Relaxed structures from a DFT study of the reaction SiH2I2* → SiH2I* + I* on Si-terminated PtSi(011) (axes b < a < c) precovered with 3.8 CH2CHCH2 per nm²

They can include metastable forms and reference structures, such as a clean host or a free molecule. Learned potentials proposed many of the starting structures, and made any amorphous part.

A slab (C18H30Pt48Si48), relaxed in rev-vdW-DF2 with the first 48 atoms held:
144
Lattice="13.2958 0 0 -5.9615 11.8844 0 0 0 25" pbc="T T F"
Si 6.135 1.099 6
Si 12.101 1.52 6
Si 1.321 4.07 6
Si 7.286 4.491 6
Si -3.494 7.041 6
Si 2.472 7.462 6
Si 4.988 10.012 6
Si -2.342 10.433 6
Pt 3.877 0.831 6.859
Pt 8.06 2.352 6.859
Pt -0.938 3.802 6.859
Pt 3.245 5.323 6.859
Pt 7.544 6.773 6.859
Pt -1.569 8.294 6.859
Pt 2.729 9.744 6.859
Pt 6.912 11.265 6.859
Pt 10.164 0.376 7.21
Pt 1.167 1.826 7.21
Pt 5.35 3.347 7.21
Pt 9.648 4.797 7.21
Pt 0.535 6.318 7.21
Pt 4.834 7.768 7.21
Pt -4.279 9.289 7.21
Pt 0.019 10.739 7.21
Si 7.906 0.108 8.069
Si 10.422 2.658 8.069
Si 3.091 3.079 8.069
Si 5.607 5.629 8.069
Si -1.723 6.051 8.069
Si 0.793 8.601 8.069
Si 6.758 9.022 8.069
Si -4.021 11.572 8.069
Si 4.608 0.151 9.099
Si 7.124 2.701 9.099
Si -0.206 3.122 9.099
Si 2.31 5.672 9.099
Si 8.275 6.093 9.099
Si -2.505 8.643 9.099
Si 3.461 9.065 9.099
Si 5.977 11.615 9.099
Pt 0.567 0.984 9.958
Pt 4.866 2.433 9.958
Pt 9.049 3.955 9.958
Pt 0.051 5.405 9.958
Pt 4.234 6.926 9.958
Pt 8.533 8.376 9.958
Pt -0.58 9.897 9.958
Pt 3.719 11.347 9.958
Pt -3.255 10.878 10.245
Pt 6.935 0.467 10.289
Pt 11.177 1.959 10.275
Pt 2.117 3.436 10.296
Pt 6.359 4.929 10.273
Pt -2.688 6.4 10.262
Pt 1.564 7.901 10.252
Pt 5.793 9.378 10.269
Si -0.685 7.586 11.033
Si 7.782 10.572 11.045
Si 2.845 1.3 11.085
Si 8.932 1.648 11.09
Si -1.955 4.259 11.11
Si 4.118 4.614 11.101
Si 6.517 7.232 11.107
Si 1.696 10.211 11.09
Si -0.471 1.236 12.3
Si 5.5 1.612 12.314
Si 8.02 4.168 12.3
Si 0.707 4.566 12.31
Si 3.241 7.123 12.3
Si 9.147 7.561 12.274
Si -1.586 10.126 12.274
Si 4.319 10.548 12.299
Pt -3.939 9.884 12.946
Pt 9.991 5.356 13.037
Pt 0.896 6.882 12.986
Pt 10.488 0.985 13.078
Pt 5.7 3.932 13.077
Pt -1.839 7.815 13.075
Pt 5.191 8.334 13.059
Pt 6.629 10.811 13.109
Pt 0.365 11.291 13.137
Pt 3.539 0.405 13.157
Pt 7.804 1.876 13.178
Pt 1.497 2.383 13.158
Pt -1.247 3.414 13.242
Pt 3.017 4.839 13.21
Pt 7.247 6.369 13.219
Pt 2.398 9.303 13.158
Si 1.256 0.064 14.104
Si 3.792 2.691 14.145
Si 9.758 3.13 14.141
Si -1.033 5.75 14.093
Si 4.974 6.092 14.146
Si 7.465 8.726 14.093
Si 0.102 8.974 14.092
Si 2.633 11.615 14.137
H 5.023 10.693 15.931
H 6.156 1.667 15.976
C 4.107 2.462 16.028
C 9.43 3.296 16.022
H 7.37 4.065 15.977
C 2.903 11.276 16.013
C -0.825 6.1 16.077
C 4.955 6.269 16.062
C -0.198 8.574 16.052
C 7.848 9.023 16.058
H -3.449 9.884 16.067
C -4.516 10.12 16.122
C -4.885 11.511 16.059
H 1.18 6.915 16.162
C 0.121 7.176 16.169
H 2.493 10.258 16.151
H 9.173 2.269 16.336
H 5.723 7.029 16.279
H -1.227 8.86 16.305
C 5.156 1.463 16.378
H 4.386 3.466 16.392
C 8.358 4.25 16.418
H 5.349 5.299 16.416
H -1.848 6.324 16.408
H 8.267 8.062 16.392
H 7.386 11.754 16.364
H 1.812 0.304 16.517
H 3.135 2.206 16.485
H 10.393 3.55 16.498
H -0.459 5.145 16.48
H 0.536 9.235 16.536
H 6.864 9.219 16.507
C 4.314 11.315 16.494
H 8.226 0.089 16.584
H 2.905 5.82 16.707
C 3.678 6.598 16.744
C 4.96 0.35 17.093
C 8.519 5.291 17.242
H -0.184 11.54 17.295
C 3.43 7.747 17.383
H 4.18 8.54 17.446
H 3.983 0.096 17.512
C 10.709 0.152 17.533
H 7.685 5.944 17.504
H 9.486 5.511 17.705
H 11.752 0.133 17.853
H 2.476 7.933 17.881
H 10.031 0.784 18.113
